Relaxed structures: Im-3m Li(110) on P6/mmm ZrB2(10-11)

12 cells of Li(110) on 7 of ZrB2(10-11), with [1-1-1] along [1-543]; the film is strained by +0.8% and −3.8% in the plane and +1.3% along its normal. The learned potential PET-MAD placed the film on the substrate, for up to three pairs of terminations. DFT then relaxed up to 6 Å on each side of the interface, with the rest of the substrate held and the rest of the film rigid, and the same atoms of each slab alone.

The interface (B84Li60Zr42), relaxed in r2SCAN+rVV10:
186
Lattice="-7.9114 4.4825 0 -6.3291 -8.965 0 0 0 38.4" pbc="T T F"
B -9.492 -6.495 7.677
B -6.327 -6.495 7.677
B -11.074 -2.013 7.677
B -7.91 -2.013 7.677
B -4.745 -2.013 7.677
B -1.581 -2.013 7.677
B -6.328 2.47 7.677
Zr -12.658 -3.911 7.924
Zr -9.493 -3.911 7.924
Zr -6.329 -3.911 7.924
Zr -3.164 -3.911 7.924
Zr -7.911 0.571 7.924
Zr -4.746 0.571 7.924
Zr -1.582 0.571 7.924
B -11.074 -5.885 8.154
B -7.91 -5.885 8.154
B -4.745 -5.885 8.154
B -9.492 -1.402 8.154
B -6.327 -1.402 8.154
B -3.163 -1.402 8.154
B -7.91 3.08 8.154
B -11.075 -4.738 9.703
B -7.911 -4.738 9.703
B -4.746 -4.738 9.703
B -9.493 -0.256 9.703
B -6.329 -0.256 9.703
B -3.164 -0.256 9.703
B -7.911 4.227 9.703
Zr -9.494 -6.7 10.099
Zr -6.33 -6.7 10.099
Zr -11.076 -2.218 10.099
Zr -7.912 -2.218 10.099
Zr -4.747 -2.218 10.099
Zr -1.583 -2.218 10.099
Zr -6.33 2.265 10.099
B -12.659 -4.175 10.408
B -9.494 -4.175 10.408
B -6.329 -4.175 10.408
B -3.165 -4.175 10.408
B -7.912 0.307 10.408
B -4.747 0.307 10.408
B -1.583 0.307 10.408
B -7.911 -7.543 11.878
B -12.658 -3.06 11.878
B -9.493 -3.06 11.878
B -6.329 -3.06 11.878
B -3.164 -3.06 11.878
B -7.911 1.422 11.878
B -4.746 1.422 11.878
Zr -11.076 -5.016 12.233
Zr -7.911 -5.016 12.233
Zr -4.747 -5.016 12.233
Zr -9.493 -0.533 12.233
Zr -6.329 -0.533 12.233
Zr -3.164 -0.533 12.233
Zr -7.911 3.949 12.233
B -9.494 -6.989 12.59
B -6.329 -6.989 12.59
B -11.076 -2.506 12.59
B -7.911 -2.506 12.59
B -4.747 -2.506 12.59
B -9.494 1.976 12.59
B -6.329 1.976 12.59
B -9.494 -5.872 14.036
B -6.329 -5.872 14.036
B -11.076 -1.389 14.036
B -7.911 -1.389 14.036
B -4.747 -1.389 14.036
B -1.582 -1.389 14.036
B -6.329 3.093 14.036
Zr -7.912 -7.831 14.398
Zr -12.659 -3.345 14.401
Zr -9.493 -3.346 14.402
Zr -6.328 -3.348 14.402
Zr -3.165 -3.349 14.404
Zr -7.915 1.133 14.4
Zr -4.749 1.132 14.395
B -11.079 -5.302 14.746
B -7.911 -5.304 14.75
B -7.916 3.661 14.749
B -4.747 -5.306 14.755
B -9.497 -0.824 14.754
B -6.333 -0.825 14.752
B -3.166 -0.824 14.751
B -6.331 -8.673 16.219
B -11.077 -4.19 16.217
B -7.91 -4.189 16.219
B -4.745 -4.189 16.225
B -9.494 0.291 16.226
B -6.33 0.291 16.217
B -3.165 0.291 16.216
Zr -9.493 -6.14 16.545
Zr -6.331 2.822 16.547
Zr -6.328 -6.142 16.572
Zr -11.077 -1.663 16.583
Zr -7.914 -1.663 16.575
Zr -4.745 -1.66 16.567
Zr -1.581 -1.661 16.57
B -12.664 -3.619 16.931
B -9.493 -3.62 16.931
B -6.327 -3.619 16.939
B -3.163 -3.618 16.942
B -7.915 0.863 16.934
B -4.748 0.864 16.923
B -1.584 0.864 16.931
B -7.921 -6.966 18.414
B -12.668 -2.493 18.436
B -9.493 -2.498 18.444
B -6.325 -2.486 18.427
B -3.161 -2.482 18.433
B -7.906 1.997 18.424
B -4.749 1.998 18.404
Zr -6.33 -8.925 18.692
Zr -11.081 -4.443 18.677
Zr -7.913 -4.444 18.686
Zr -4.744 -4.439 18.699
Zr -9.491 0.045 18.707
Zr -6.328 0.048 18.687
Zr -3.167 0.051 18.688
B -9.503 -6.387 18.978
B -4.745 -1.897 19.047
B -6.322 2.575 18.981
B -6.341 -6.402 19.069
B -11.08 -1.943 19.085
B -7.913 -1.924 19.067
B -1.572 -1.905 19.063
Li -8.1 -6.951 20.646
Li -6.274 -2.55 20.632
Li -3.188 -2.594 20.645
Li -9.457 -2.901 20.689
Li -12.726 -2.775 20.652
Li -7.708 1.963 20.677
Li -4.744 2.297 20.667
Li -6.304 -5.17 21.297
Li -11.072 -0.813 21.277
Li -8.03 -0.732 21.26
Li -1.538 -0.652 21.288
Li -4.774 -0.409 21.308
Li -11.798 -4.122 23.086
Li -9.175 -5.624 23.188
Li -9.833 1.054 23.301
Li -6.602 -7.306 23.411
Li -7.218 -3.532 23.426
Li -4.658 -2.224 23.418
Li -5.221 1.535 23.497
Li -4.567 -5.223 23.633
Li -9.74 -2.126 23.584
Li -2.74 0.041 23.588
Li -7.745 3.019 23.561
Li -7.154 -0.403 23.66
Li -6.456 -8.795 25.917
Li -9.094 -7.301 25.917
Li -11.731 -5.806 25.917
Li -6.852 -5.433 25.917
Li -9.489 -3.939 25.917
Li -4.61 -3.565 25.917
Li -12.126 -2.445 25.917
Li -7.247 -2.071 25.917
Li -2.369 -1.697 25.917
Li -9.885 -0.577 25.917
Li -5.006 -0.203 25.917
Li -7.643 1.291 25.917
Li -6.655 -7.111 28.355
Li -9.292 -5.617 28.355
Li -4.413 -5.243 28.355
Li -11.929 -4.123 28.355
Li -7.05 -3.749 28.355
Li -9.688 -2.255 28.355
Li -4.809 -1.881 28.355
Li -7.446 -0.387 28.355
Li -2.567 -0.014 28.355
Li -10.083 1.107 28.355
Li -5.204 1.48 28.355
Li -7.842 2.975 28.355
Li -6.462 -8.791 30.738
Li -9.099 -7.297 30.738
Li -11.736 -5.803 30.738
Li -6.857 -5.429 30.738
Li -9.494 -3.935 30.738
Li -4.616 -3.561 30.738
Li -12.132 -2.441 30.738
Li -7.253 -2.067 30.738
Li -2.374 -1.694 30.738
Li -9.89 -0.573 30.738
Li -5.011 -0.2 30.738
Li -7.648 1.295 30.738

The strained slab of Im-3m Li(110) alone (Li60), relaxed in r2SCAN+rVV10:
60
Lattice="-7.9114 4.4825 0 -6.3291 -8.965 0 0 0 23.04" pbc="T T F"
Li -6.508 -8.8 6.654
Li -11.777 -5.823 6.726
Li -6.922 -5.435 6.697
Li -7.277 -2.108 6.704
Li -5.069 -0.218 6.726
Li -7.705 1.285 6.708
Li -9.143 -7.316 6.813
Li -9.556 -3.947 6.758
Li -4.633 -3.601 6.779
Li -12.192 -2.445 6.789
Li -2.432 -1.706 6.78
Li -9.909 -0.618 6.751
Li -6.714 -7.14 9.092
Li -9.317 -5.607 9.147
Li -11.979 -4.165 9.122
Li -7.08 -3.744 9.1
Li -9.74 -2.276 9.139
Li -4.816 -1.891 9.115
Li -7.464 -0.411 9.1
Li -10.104 1.057 9.129
Li -5.244 1.481 9.111
Li -7.912 2.98 9.084
Li -4.472 -5.259 9.15
Li -2.644 -0.048 9.154
Li -6.472 -8.806 11.56
Li -9.109 -7.312 11.56
Li -11.746 -5.818 11.56
Li -6.867 -5.444 11.56
Li -9.504 -3.95 11.56
Li -4.626 -3.577 11.56
Li -12.142 -2.456 11.56
Li -7.263 -2.082 11.56
Li -2.384 -1.709 11.56
Li -9.9 -0.588 11.56
Li -5.021 -0.215 11.56
Li -7.658 1.28 11.56
Li -6.67 -7.122 13.997
Li -9.307 -5.628 13.997
Li -4.429 -5.255 13.997
Li -11.944 -4.134 13.997
Li -7.066 -3.761 13.997
Li -9.703 -2.266 13.997
Li -4.824 -1.893 13.997
Li -7.461 -0.399 13.997
Li -2.583 -0.025 13.997
Li -10.098 1.095 13.997
Li -5.22 1.469 13.997
Li -7.857 2.963 13.997
Li -6.477 -8.802 16.381
Li -9.114 -7.308 16.381
Li -11.751 -5.814 16.381
Li -6.872 -5.441 16.381
Li -9.51 -3.946 16.381
Li -4.631 -3.573 16.381
Li -12.147 -2.452 16.381
Li -7.268 -2.079 16.381
Li -2.389 -1.705 16.381
Li -9.905 -0.585 16.381
Li -5.027 -0.211 16.381
Li -7.664 1.283 16.381
